Relaxed point defects in BiNb3O9 (P21/m)

Each is one defect in a periodic cell, named by the atoms that it adds and removes. Nearby atoms may have rearranged, and its site needn't be the most stable one. Unless it was free, the lattice is the bulk crystal's, which may come from another functional.

One O vacancy (Bi8Nb24O71, charge +2), loosely relaxed in r2SCAN:
103
Lattice="-0.3113 7.5318 8.2512 0.3113 7.5318 -8.2512 -10.7604 7.5318 0.0007" pbc="T T T"
O -8.798 14.559 -7.262
O -0.549 8.029 -6.514
O -5.936 10.842 -6.477
Nb -2.326 7.477 -5.791
Nb -7.72 11.357 -5.803
Nb -2.326 11.355 -5.792
Nb -7.738 15 -5.789
O -2.841 9.415 -5.7
O -7.039 13.174 -5.447
Bi -5.024 9.418 -4.654
Bi -10.385 16.949 -4.598
O -3.77 7.216 -4.396
O -9.187 11.6 -4.422
O -3.77 11.614 -4.397
O -9.18 14.771 -4.391
O -1.263 7.827 -3.852
O -6.662 10.99 -3.854
O -1.262 11.003 -3.852
O -6.661 15.384 -3.849
Bi -0.062 5.631 -3.651
Bi -5.408 13.171 -3.605
O -8.86 9.415 -2.813
O -3.416 9.415 -2.811
O -8.856 16.947 -2.766
O -7.619 13.182 -2.55
O -2.192 5.65 -2.512
Nb -2.709 7.6 -2.465
Nb -8.104 11.238 -2.475
Nb -2.709 11.23 -2.466
O -2.193 13.181 -2.513
Nb -8.1 15.12 -2.453
O -4.491 7.077 -1.775
O -4.49 11.753 -1.775
O -4.493 14.605 -1.78
O -9.891 11.771 -1.733
O -9.884 14.638 -1.68
O -9.884 19.255 -1.679
O -1.653 3.271 -0.991
O -7.086 7.962 -0.979
O -1.607 8.041 -1.004
O -1.606 10.79 -1.004
O -7.086 10.868 -0.981
O -7.073 15.498 -0.968
O -7.073 18.394 -0.968
O -10.035 9.415 -0.168
O -4.83 16.947 -0.152
O -4.847 9.415 -0.146
Nb -5.362 3.769 -0.002
Nb -0.135 7.21 0.022
Nb -5.381 7.534 -0.002
Nb -10.725 7.647 -0.012
Nb -10.721 11.183 -0.011
Nb -5.382 11.3 -0.002
Nb -0.137 11.619 0.025
Nb -5.362 15.065 -0.001
O -5.909 5.648 0.15
O -5.909 13.183 0.149
O -0.746 5.54 0.19
O -0.747 13.29 0.191
O -9.131 14.781 0.939
O -9.13 19.114 0.938
O -3.659 4.202 0.97
O -3.661 7.103 0.964
O -3.662 11.728 0.964
O -9.108 11.803 0.991
O -3.659 14.628 0.971
O -0.86 3.271 1.738
O -0.867 8.012 1.692
O -0.866 10.82 1.694
O -6.264 7.982 1.772
O -6.264 10.848 1.771
O -6.248 15.52 1.775
Nb -8.034 15.01 2.449
Nb -2.656 7.48 2.465
O -8.564 9.415 2.515
Nb -8.046 11.365 2.465
Nb -2.661 11.353 2.467
O -3.136 9.416 2.554
O -8.514 16.947 2.585
O -1.893 5.654 2.803
O -7.35 13.19 2.805
O -1.891 13.177 2.802
Bi -5.361 9.412 3.607
Bi -10.694 16.951 3.62
O -4.091 7.211 3.845
O -4.089 11.622 3.845
O -9.498 14.762 3.83
O -9.492 11.591 3.862
O -1.565 7.826 4.396
O -6.974 10.979 4.401
O -1.564 11.005 4.397
O -6.973 15.372 4.399
Bi -0.373 5.669 4.602
Bi -5.722 13.193 4.649
O -3.733 9.415 5.419
O -7.93 13.179 5.702
Nb -3.025 7.596 5.786
Nb -8.412 11.244 5.8
Nb -3.023 11.233 5.788
Nb -8.418 15.125 5.778
O -4.803 11.757 6.472
O -10.203 14.59 6.517
O -1.965 8.028 7.259

One Nb vacancy (Bi8Nb23O72, charge -5), loosely relaxed in r2SCAN:
103
Lattice="-0.3113 7.5318 8.2512 0.3113 7.5318 -8.2512 -10.7604 7.5318 0.0007" pbc="T T T"
O -0.587 7.97 -6.536
O -5.934 10.82 -6.482
Nb -2.378 7.427 -5.849
Nb -7.704 11.337 -5.759
Nb -2.36 11.341 -5.773
O -2.828 9.405 -5.709
Nb -7.76 15.014 -5.564
O -7.036 13.161 -5.44
Bi -5.035 9.384 -4.664
O -9.36 14.718 -4.597
Bi -10.439 16.895 -4.538
O -3.788 7.219 -4.402
O -9.145 11.578 -4.39
O -3.748 11.578 -4.387
O -6.532 15.341 -4.001
O -6.675 10.863 -3.889
O -1.242 7.816 -3.789
O -1.234 10.982 -3.808
Bi 0.024 5.788 -3.508
Bi -5.546 13.375 -3.53
O -8.831 9.357 -2.841
O -3.429 9.409 -2.815
O -9.011 17.007 -2.836
O -2.206 5.643 -2.513
Nb -8.075 11.287 -2.452
Nb -2.761 11.251 -2.46
O -7.489 13.047 -2.514
O -2.211 13.175 -2.54
Nb -2.759 7.59 -2.426
O -4.518 7.039 -1.804
O -10.098 14.595 -1.813
O -4.527 14.597 -1.83
O -9.871 11.736 -1.73
O -4.502 11.74 -1.743
O -9.883 19.356 -1.742
O -1.699 3.327 -0.98
O -7.047 7.95 -1.013
O -1.696 10.883 -0.977
O -7.093 18.37 -0.953
O -1.757 7.986 -0.927
O -7.068 10.763 -0.949
O -7.115 15.512 -0.925
O -10.186 9.442 -0.152
O -4.779 9.396 -0.173
Nb -10.631 15.19 -0.168
Nb -5.59 15.178 -0.154
O -10.193 16.998 -0.181
O -4.802 16.977 -0.172
Nb -0.061 3.914 0.032
Nb -5.433 11.342 0.014
Nb -0.02 11.449 0.005
O -5.882 5.644 0.139
Nb -5.388 7.603 0.06
Nb -10.602 7.655 0.07
O -0.587 5.67 0.193
O -5.906 13.15 0.16
O -0.571 13.209 0.175
O -3.676 4.193 0.98
O -8.978 7.148 0.97
O -3.645 7.079 0.956
O -9.057 11.724 0.988
O -3.673 11.687 0.987
O -9.067 14.586 0.956
O -3.672 14.605 0.96
O -9.055 19.259 0.994
O -6.253 8.002 1.712
O -0.882 3.326 1.75
O -0.843 8.008 1.776
O -6.264 10.825 1.766
O -0.85 10.861 1.775
O -6.263 15.537 1.796
Nb -2.567 7.465 2.416
Nb -8.028 14.981 2.433
O -3.129 9.405 2.525
Nb -8.039 11.347 2.487
Nb -2.633 11.359 2.475
O -8.579 16.913 2.496
O -8.539 9.416 2.586
O -1.924 5.633 2.838
O -7.301 13.164 2.795
O -1.943 13.173 2.826
Bi -5.283 9.327 3.586
Bi -10.678 16.93 3.616
O -4.073 7.279 3.816
O -9.483 11.651 3.837
O -9.482 14.73 3.825
O -4.075 11.622 3.857
O -1.562 7.83 4.416
O -1.603 10.92 4.417
O -6.981 10.953 4.412
O -6.948 15.343 4.383
Bi -0.338 5.629 4.681
Bi -5.781 13.181 4.697
O -3.772 9.408 5.453
O -7.914 13.162 5.681
Nb -3.011 7.603 5.801
Nb -8.464 11.064 5.761
Nb -3.017 11.243 5.755
Nb -8.428 15.094 5.776
O -4.827 11.74 6.46
O -10.199 14.585 6.489
O -1.964 7.957 7.245
Nb -5.719 11.314 8.221

One Bi vacancy (Bi7Nb24O72, charge -3), loosely relaxed in r2SCAN:
103
Lattice="-0.3113 7.5318 8.2512 0.3113 7.5318 -8.2512 -10.7604 7.5318 0.0007" pbc="T T T"
O -8.787 14.637 -7.274
O -0.636 7.97 -6.64
O -5.949 10.814 -6.488
Nb -7.73 11.34 -5.802
Nb -2.229 7.464 -5.733
O -2.898 9.385 -5.686
Nb -2.246 11.245 -5.703
Nb -7.808 14.982 -5.734
O -6.972 13.152 -5.472
Bi -5.02 9.357 -4.67
O -3.853 7.214 -4.391
O -9.183 11.592 -4.418
O -3.847 11.575 -4.377
O -9.098 14.579 -4.373
O -1.35 7.735 -3.868
O -6.668 10.981 -3.849
O -1.348 11.065 -3.843
O -6.627 15.338 -3.838
Bi -0.04 5.666 -3.593
Bi -5.44 13.109 -3.627
O -8.823 9.396 -2.838
O -3.461 9.389 -2.806
O -8.693 16.914 -2.768
O -2.237 5.607 -2.515
Nb -2.75 7.538 -2.491
Nb -8.108 11.212 -2.458
Nb -2.783 11.197 -2.466
O -7.559 13.136 -2.514
O -2.239 13.185 -2.515
Nb -8.089 15.113 -2.451
O -4.535 7.059 -1.764
O -9.884 11.785 -1.805
O -4.532 11.775 -1.761
O -9.885 14.601 -1.774
O -9.887 19.294 -1.773
O -4.497 14.615 -1.75
O -1.673 3.302 -1.014
O -7.094 7.993 -0.974
O -1.703 7.977 -0.996
O -7.088 10.833 -0.958
O -1.707 10.859 -0.977
O -7.058 15.448 -0.952
O -7.056 18.421 -0.943
O -4.807 9.44 -0.159
O -10.13 9.46 -0.241
O -10.156 16.986 -0.191
O -4.788 16.97 -0.158
Nb -10.708 7.727 -0.053
Nb -10.735 15.249 -0.058
Nb -0.036 3.93 0.002
Nb -5.368 7.688 0.015
Nb -0.072 11.459 0.002
Nb -5.275 15.201 0.006
Nb -5.355 3.934 0.062
O -0.559 5.689 0.111
Nb -5.462 11.445 0.073
O -0.565 13.213 0.094
O -5.951 5.673 0.158
O -5.962 13.207 0.168
O -3.67 7.088 0.946
O -9.087 11.721 0.999
O -3.678 11.736 0.966
O -9.086 14.624 0.958
O -9.081 19.278 0.973
O -3.697 4.195 1.082
O -3.708 14.621 1.057
O -0.929 3.33 1.643
O -0.874 8.008 1.733
O -0.874 10.837 1.743
O -6.236 7.944 1.77
O -6.244 10.879 1.784
O -6.264 15.546 1.765
Nb -2.632 7.413 2.443
Nb -8.027 14.94 2.439
O -3.175 9.394 2.517
Nb -8.135 11.291 2.546
Nb -2.67 11.309 2.463
O -8.548 16.929 2.529
O -8.373 9.386 2.573
O -1.92 5.634 2.794
O -1.917 13.142 2.793
O -7.294 13.16 2.788
Bi -5.381 9.36 3.567
Bi -10.674 16.909 3.607
O -4.102 7.203 3.818
O -4.102 11.605 3.841
O -9.488 14.74 3.823
O -9.423 11.725 3.899
O -1.592 7.84 4.368
O -6.947 10.983 4.428
O -1.594 10.956 4.391
O -6.976 15.349 4.39
Bi -5.747 13.166 4.636
Bi -0.36 5.545 4.674
O -3.799 9.394 5.407
Nb -3.034 7.556 5.748
O -7.875 13.183 5.743
Nb -8.423 11.158 5.817
Nb -3.051 11.183 5.772
Nb -8.402 15.067 5.779
O -4.803 11.75 6.508
O -10.201 14.594 6.45
O -1.986 8.014 7.202

One interstitial O atom (Bi8Nb24O73, charge -2), loosely relaxed in r2SCAN:
105
Lattice="-0.3113 7.5318 8.2512 0.3113 7.5318 -8.2512 -10.7604 7.5318 0.0007" pbc="T T T"
O -8.787 14.624 -7.235
O -0.583 7.972 -6.469
O -5.929 10.853 -6.456
Nb -2.347 7.458 -5.784
Nb -7.741 11.323 -5.771
Nb -2.308 11.319 -5.756
Nb -7.709 15.046 -5.774
O -2.873 9.402 -5.718
O -7.04 13.181 -5.43
Bi -5.071 9.364 -4.667
Bi -10.357 16.893 -4.615
O -3.843 7.227 -4.404
O -9.167 11.617 -4.367
O -3.778 11.619 -4.422
O -9.169 14.746 -4.369
O -1.274 10.98 -3.869
O -1.302 7.813 -3.836
O -6.656 10.973 -3.84
O -6.661 15.366 -3.841
Bi -5.42 13.212 -3.595
Bi -0.06 5.637 -3.541
O -3.433 9.416 -2.826
O -8.828 9.443 -2.694
O -8.825 16.913 -2.702
O -2.206 13.187 -2.591
O -2.255 5.654 -2.543
Nb -2.752 11.279 -2.466
O -7.553 13.173 -2.495
Nb -2.703 7.623 -2.43
Nb -8.066 11.24 -2.447
Nb -8.11 15.103 -2.445
O -9.884 11.758 -1.774
O -4.495 11.78 -1.766
O -9.889 14.553 -1.777
O -4.501 14.619 -1.77
O -4.488 7.113 -1.719
O -9.866 19.296 -1.705
O -1.679 3.363 -0.964
O -1.652 7.926 -0.952
O -6.989 10.817 -1.009
O -1.737 10.877 -0.969
O -7.019 15.539 -1.015
O -7.049 7.957 -0.94
O -7.042 18.408 -0.94
O -10.288 9.335 -0.201
O -10.287 16.948 -0.22
O -4.765 9.455 -0.114
O -4.772 16.979 -0.106
Nb -5.294 7.701 0.01
Nb -10.653 11.128 0
Nb -0.057 14.875 0.022
Nb -10.747 18.711 -0.035
Nb -5.384 3.935 0.066
Nb -5.448 11.456 0.092
O -5.966 13.216 0.114
Nb -10.724 14.919 0.076
Nb -5.38 15.245 0.058
O -0.45 5.609 0.228
O -5.931 5.686 0.207
O -0.668 13.138 0.206
O -8.878 11.443 0.788
O -8.9 14.928 0.79
O -3.641 4.218 0.998
O -3.653 7.093 0.994
O -3.679 11.759 0.993
O -3.693 14.604 0.986
O -9.1 19.253 1.003
O -0.815 3.295 1.79
O -6.24 8.012 1.788
O -0.82 7.974 1.799
O -0.89 10.819 1.787
O -6.29 10.881 1.775
O -6.305 15.527 1.762
Nb -2.651 7.495 2.509
O -3.195 9.421 2.534
Nb -2.629 11.358 2.468
Nb -8.159 11.554 2.533
Nb -8.151 14.826 2.533
O -8.546 9.429 2.579
O -9.344 13.186 2.566
O -8.548 16.935 2.584
O -1.891 5.648 2.785
O -6.952 13.193 2.75
O -1.968 13.179 2.842
Bi -5.386 9.526 3.57
Bi -10.684 16.981 3.664
O -4.095 7.195 3.835
O -4.16 11.602 3.845
O -9.563 11.348 3.994
O -9.556 15.012 4.001
Bi -0.234 5.627 4.378
O -1.597 7.872 4.385
O -7.013 11.02 4.392
O -1.624 11.017 4.413
O -7.011 15.344 4.4
Bi -5.69 13.202 4.629
O -3.749 9.417 5.425
O -8.016 13.177 5.632
Nb -3.042 7.564 5.798
Nb -8.42 11.215 5.842
Nb -3.055 11.216 5.824
Nb -8.443 15.134 5.852
O -4.808 11.75 6.538
O -10.18 14.57 6.561
O -2.035 7.943 7.299

One interstitial O atom (Bi8Nb24O73, charge -1, atomic moments summing to 0.9 μB), relaxed in r2SCAN:
105
Lattice="-0.3113 7.5318 8.2512 0.3113 7.5318 -8.2512 -10.7604 7.5318 0.0007" pbc="T T T"
O -8.77 14.628 -7.252
O -0.564 7.978 -6.465
O -5.932 10.847 -6.458
Nb -2.344 7.46 -5.78
Nb -7.74 11.332 -5.78
Nb -2.309 11.333 -5.756
Nb -7.711 15.05 -5.783
O -2.849 9.407 -5.698
O -7.047 13.182 -5.435
Bi -5.071 9.388 -4.66
Bi -10.366 16.919 -4.614
O -3.814 7.223 -4.395
O -9.176 11.591 -4.386
O -3.78 11.609 -4.401
O -9.172 14.773 -4.39
O -1.282 7.83 -3.834
O -6.658 10.979 -3.846
O -1.268 11.01 -3.83
O -6.661 15.365 -3.847
Bi -0.046 5.633 -3.563
Bi -5.438 13.21 -3.611
O -8.821 9.417 -2.753
O -3.441 9.411 -2.817
O -8.82 16.936 -2.752
O -2.224 5.653 -2.537
Nb -8.085 11.227 -2.451
O -7.579 13.172 -2.525
O -2.193 13.185 -2.543
Nb -2.694 7.613 -2.439
Nb -2.79 11.247 -2.439
Nb -8.124 15.111 -2.449
O -9.892 11.742 -1.786
O -4.511 11.793 -1.753
O -9.897 14.568 -1.792
O -4.507 14.606 -1.754
O -4.475 7.111 -1.717
O -9.881 19.294 -1.723
O -1.689 3.337 -0.959
O -1.659 7.949 -0.952
O -7.004 10.826 -1.008
O -1.741 10.869 -0.958
O -7.021 15.536 -1.023
O -7.053 7.973 -0.943
O -7.043 18.393 -0.938
O -10.241 9.345 -0.207
O -10.254 16.94 -0.227
O -4.767 9.46 -0.122
O -4.768 16.976 -0.111
Nb -5.301 7.714 0.003
Nb -10.682 11.113 -0.01
Nb -0.056 14.88 0.035
Nb -5.371 15.25 0.044
Nb -10.746 18.684 -0.024
Nb -5.394 3.942 0.062
Nb -5.458 11.466 0.097
Nb -10.756 14.911 0.063
O -0.48 5.611 0.178
O -5.937 5.686 0.196
O -0.645 13.143 0.186
O -5.982 13.216 0.15
O -8.899 11.505 0.788
O -8.906 14.892 0.767
O -3.652 4.216 1.01
O -3.665 7.094 1.003
O -3.684 11.75 0.998
O -3.692 14.613 0.991
O -9.092 19.25 0.99
O -0.822 3.3 1.782
O -6.239 8.019 1.789
O -0.83 7.966 1.788
O -0.875 10.812 1.789
O -6.288 10.87 1.787
O -6.294 15.533 1.771
O -9.381 13.198 2.361
Nb -2.651 7.479 2.506
Nb -2.631 11.354 2.471
Nb -8.127 11.522 2.509
Nb -8.112 14.871 2.488
O -3.171 9.415 2.555
O -8.551 9.451 2.572
O -8.55 16.918 2.578
O -1.919 5.647 2.826
O -7.01 13.193 2.815
O -1.951 13.177 2.835
Bi -5.379 9.489 3.589
Bi -10.688 16.95 3.652
O -4.097 7.208 3.854
O -4.129 11.603 3.855
O -9.509 11.489 3.962
O -9.495 14.864 3.955
O -1.588 7.834 4.42
O -6.996 11.008 4.402
O -1.599 11.002 4.419
O -6.988 15.355 4.409
Bi -0.425 5.62 4.63
Bi -5.684 13.208 4.654
O -3.754 9.421 5.435
O -7.937 13.176 5.707
Nb -3.066 7.597 5.816
Nb -8.408 11.229 5.839
Nb -3.044 11.229 5.817
Nb -8.428 15.112 5.842
O -4.796 11.751 6.539
O -10.193 14.572 6.536
O -2.029 7.956 7.303

One interstitial Nb atom (Bi8Nb25O72, charge +5), loosely relaxed in r2SCAN:
105
Lattice="-0.3113 7.5318 8.2512 0.3113 7.5318 -8.2512 -10.7604 7.5318 0.0007" pbc="T T T"
O -0.551 7.99 -6.504
O -5.928 10.807 -6.494
Nb -2.345 7.442 -5.819
Nb -7.703 11.27 -5.817
Nb -2.341 11.327 -5.805
O -2.83 9.393 -5.7
Nb -7.701 14.802 -5.59
O -6.91 13.104 -5.45
Bi -10.428 16.917 -4.698
Bi -4.981 9.401 -4.608
O -3.766 7.212 -4.398
O -9.15 11.601 -4.396
O -3.772 11.574 -4.39
O -9.221 14.706 -4.4
O -6.675 15.348 -3.896
O -1.258 7.819 -3.832
O -6.645 10.954 -3.842
O -1.27 10.969 -3.819
Bi -0.098 5.585 -3.59
Bi -5.341 13.124 -3.545
O -8.833 9.395 -2.844
O -3.426 9.39 -2.776
O -8.795 16.923 -2.846
Nb -8.136 11.253 -2.566
O -2.232 5.618 -2.516
Nb -2.659 7.587 -2.481
Nb -2.689 11.194 -2.461
O -7.57 13.154 -2.533
O -2.235 13.17 -2.509
Nb -8.146 15.1 -2.401
O -4.528 7.064 -1.806
O -9.903 11.742 -1.773
O -4.537 11.737 -1.791
O -4.499 14.592 -1.759
O -9.885 14.583 -1.722
O -9.88 19.268 -1.719
O -1.639 3.252 -0.964
O -7.09 15.504 -0.964
O -7.074 18.361 -0.957
O -1.672 7.93 -0.939
O -7.237 8.096 -0.92
O -7.23 10.724 -0.91
O -1.679 10.863 -0.933
O -9.834 9.4 -0.157
O -4.895 9.408 -0.221
O -4.799 16.972 -0.192
Nb -5.266 7.619 -0.074
O -10.114 16.927 -0.128
Nb -5.419 3.93 0.034
Nb -0.02 3.857 0.009
Nb -5.382 11.494 -0.023
Nb -0.014 14.929 0.013
Nb -5.326 15.236 -0.02
Nb -10.747 18.735 0.045
O -6.009 5.672 0.117
O -6.008 13.194 0.117
Nb -10.748 15.112 0.051
O -0.503 5.62 0.221
O -0.506 13.17 0.217
Nb -8.011 9.405 0.493
O -3.678 4.22 0.97
O -3.765 7.1 1.029
O -8.974 7.318 0.965
O -8.974 11.479 0.966
O -3.788 11.705 1.047
O -9.048 14.564 0.991
O -3.685 14.594 0.954
O -9.053 19.296 0.993
O -6.535 8.117 1.539
O -6.53 10.689 1.541
O -0.859 3.267 1.751
O -0.875 7.971 1.775
O -0.878 10.817 1.774
O -6.24 15.551 1.759
Nb -7.996 15.046 2.427
Nb -2.652 7.437 2.507
O -8.58 9.4 2.464
Nb -2.654 11.329 2.501
O -8.586 16.926 2.518
O -3.141 9.39 2.578
Nb -8.03 11.519 2.67
O -1.935 5.626 2.824
O -7.22 13.213 2.798
O -1.943 13.155 2.815
Bi -5.285 9.399 3.672
Bi -10.744 16.913 3.699
O -4.108 7.224 3.875
O -9.539 11.618 3.861
O -4.114 11.558 3.88
O -9.457 14.723 3.856
O -1.59 7.81 4.416
O -6.991 10.97 4.356
O -1.597 10.981 4.416
O -6.953 15.365 4.407
Bi -0.407 5.652 4.674
Bi -5.646 13.21 4.697
O -3.789 9.394 5.438
O -7.879 13.159 5.721
Nb -8.442 15.047 5.688
Nb -3.029 7.577 5.839
Nb -3.049 11.203 5.846
Nb -8.448 11.197 5.856
O -4.809 11.764 6.498
O -10.209 14.58 6.48
O -1.942 8.012 7.283

One interstitial Bi atom (Bi9Nb24O72, charge +5), loosely relaxed in r2SCAN:
105
Lattice="-0.3113 7.5318 8.2512 0.3113 7.5318 -8.2512 -10.7604 7.5318 0.0007" pbc="T T T"
O -8.749 14.604 -7.282
O -0.555 8.012 -6.471
O -5.942 10.834 -6.515
Nb -2.313 7.44 -5.817
Nb -7.686 11.352 -5.834
Nb -2.415 11.364 -5.754
Nb -7.689 14.971 -5.839
O -2.829 9.395 -5.718
O -7.036 13.169 -5.376
Bi -10.485 16.971 -4.666
Bi -4.951 9.37 -4.647
O -3.771 7.218 -4.4
O -3.813 11.589 -4.405
O -9.146 11.587 -4.336
O -9.14 14.755 -4.337
O -1.258 7.812 -3.852
O -6.593 10.943 -3.851
O -6.586 15.404 -3.86
O -1.296 10.993 -3.834
Bi -0.033 5.64 -3.614
Bi -5.381 13.167 -3.522
O -8.914 9.339 -2.789
O -3.436 9.401 -2.805
O -8.919 17.002 -2.784
Nb -8.08 11.011 -2.636
Nb -8.066 15.333 -2.645
O -2.226 5.635 -2.544
Nb -2.73 7.562 -2.498
O -7.546 13.178 -2.485
O -2.24 13.169 -2.544
Nb -2.709 11.211 -2.416
O -4.515 7.055 -1.778
O -4.504 11.765 -1.737
O -4.505 14.583 -1.742
O -9.898 19.341 -1.735
O -9.646 11.848 -1.56
O -9.647 14.512 -1.557
O -1.673 3.32 -0.995
O -7.086 8.008 -0.973
O -1.646 7.976 -1.012
O -7.113 10.988 -0.98
O -7.11 15.367 -0.984
O -7.091 18.346 -0.968
O -1.693 10.844 -0.929
Bi -8.21 13.18 -0.442
O -4.842 9.409 -0.189
O -4.841 16.945 -0.193
O -10.152 9.45 -0.118
O -10.151 16.985 -0.12
Nb -5.396 3.827 -0.032
Nb -5.391 7.463 -0.033
Nb -10.72 7.698 -0.006
Nb -0.054 7.769 0.042
Nb -5.335 11.179 0.007
Nb -0.053 11.485 0.043
Nb -5.332 15.177 0.008
Nb -0.172 3.831 0.089
O -6.012 5.644 0.147
O -0.447 5.652 0.192
O -6.209 13.177 0.175
O -0.591 13.221 0.214
O -3.696 7.103 0.947
O -3.702 4.187 0.956
O -8.973 11.784 0.988
O -3.726 11.793 0.991
O -8.975 14.582 0.98
O -3.719 14.562 0.984
O -9.049 19.289 0.977
O -6.257 7.979 1.734
O -0.862 3.306 1.827
O -0.851 7.993 1.81
O -6.239 10.823 1.784
O -0.865 10.838 1.785
O -6.234 15.524 1.784
Nb -2.641 11.363 2.443
Nb -2.698 7.438 2.478
O -3.135 9.418 2.526
O -8.57 9.396 2.561
Nb -7.985 11.278 2.611
Nb -7.98 15.047 2.613
O -8.57 16.941 2.56
O -1.947 5.636 2.786
O -7.326 13.171 2.821
O -1.887 13.172 2.841
Bi -5.263 9.418 3.588
Bi -10.789 16.912 3.58
O -4.113 7.22 3.83
O -9.488 11.615 3.884
O -4.09 11.595 3.854
O -9.483 14.726 3.883
O -1.604 7.819 4.407
O -6.985 10.967 4.424
O -1.574 10.997 4.405
O -6.979 15.379 4.421
Bi -0.396 5.641 4.607
Bi -5.7 13.162 4.588
O -3.753 9.402 5.436
Nb -3.022 7.575 5.822
Nb -3.052 11.22 5.75
O -7.84 13.171 5.758
Nb -8.443 15.035 5.843
Nb -8.46 11.302 5.851
O -4.829 11.761 6.474
O -10.208 14.576 6.521
O -2.01 7.992 7.307

One interstitial Bi atom (Bi9Nb24O72, charge +3), loosely relaxed in r2SCAN:
105
Lattice="-0.3113 7.5318 8.2512 0.3113 7.5318 -8.2512 -10.7604 7.5318 0.0007" pbc="T T T"
O -0.562 7.966 -6.471
O -5.932 10.803 -6.499
Nb -2.355 7.451 -5.796
Nb -7.704 11.292 -5.827
Nb -2.341 11.35 -5.779
O -2.828 9.401 -5.679
Nb -7.721 14.842 -5.614
O -6.955 13.113 -5.425
Bi -10.397 16.923 -4.681
Bi -4.973 9.412 -4.595
O -3.779 7.223 -4.39
O -9.168 11.593 -4.414
O -3.784 11.584 -4.379
O -9.223 14.721 -4.363
O -6.646 10.965 -3.882
O -6.673 15.366 -3.858
O -1.251 7.81 -3.827
O -1.261 10.997 -3.812
Bi -0.105 5.606 -3.594
Bi -5.358 13.161 -3.564
O -3.428 9.401 -2.767
O -8.826 16.93 -2.828
O -8.752 9.401 -2.698
Nb -8.126 11.298 -2.596
O -7.594 13.207 -2.576
O -2.222 5.625 -2.527
Nb -2.652 7.591 -2.463
O -2.228 13.182 -2.519
Nb -2.686 11.217 -2.441
Nb -8.146 15.122 -2.392
O -4.472 7.043 -1.782
O -9.906 11.728 -1.753
O -4.484 11.785 -1.76
O -4.518 14.598 -1.768
O -9.89 14.577 -1.712
O -9.876 19.256 -1.723
O -7.029 7.814 -1.077
O -7.03 10.986 -1.067
O -1.756 3.288 -0.97
O -7.078 15.519 -0.95
O -1.668 7.956 -0.935
O -1.677 10.836 -0.934
O -7.065 18.361 -0.947
O -10.218 9.403 -0.153
O -4.973 9.411 -0.152
O -4.765 16.981 -0.182
O -10.139 16.895 -0.111
Nb -0.098 3.715 -0.046
Nb -5.402 3.907 0.031
Nb -5.218 7.574 -0.044
Nb -5.33 11.539 0.022
Nb -0.086 14.865 0.025
Nb -5.314 15.238 -0.031
Nb -10.703 18.656 0.008
Nb -0.02 7.423 0.074
O -0.562 5.617 0.227
O -5.958 5.655 0.194
O -0.571 13.12 0.223
O -5.965 13.237 0.193
Bi -7.997 9.388 0.301
O -3.671 4.211 0.981
O -3.642 7.065 0.981
O -9.041 7.223 1.003
O -9.053 11.585 0.983
O -3.65 11.73 0.984
O -9.035 14.57 0.978
O -3.682 14.611 0.965
O -9.05 19.291 0.973
O -6.379 8.001 1.685
O -6.375 10.825 1.679
O -0.883 3.285 1.775
O -0.843 7.983 1.822
O -0.841 10.785 1.814
O -6.237 15.57 1.754
Nb -7.984 15.048 2.42
Nb -2.653 7.465 2.515
O -3.158 9.395 2.544
Nb -2.612 11.325 2.486
O -8.593 16.933 2.522
O -8.559 9.409 2.59
Nb -8.082 11.499 2.606
O -1.925 5.638 2.843
O -7.268 13.215 2.816
O -1.94 13.162 2.834
Bi -5.409 9.424 3.552
Bi -10.734 16.918 3.636
O -4.11 7.198 3.849
O -4.114 11.586 3.843
O -9.475 14.744 3.837
O -9.543 11.62 3.88
O -1.597 7.838 4.422
O -6.984 10.965 4.381
O -1.603 10.97 4.412
O -6.949 15.36 4.362
Bi -0.417 5.628 4.668
Bi -5.68 13.207 4.654
O -3.798 9.398 5.415
O -7.9 13.12 5.662
Nb -8.453 15.023 5.659
Nb -3.048 7.602 5.802
Nb -8.414 11.195 5.838
Nb -3.105 11.211 5.767
O -4.842 11.776 6.477
O -10.192 14.584 6.517
O -2.016 7.965 7.299
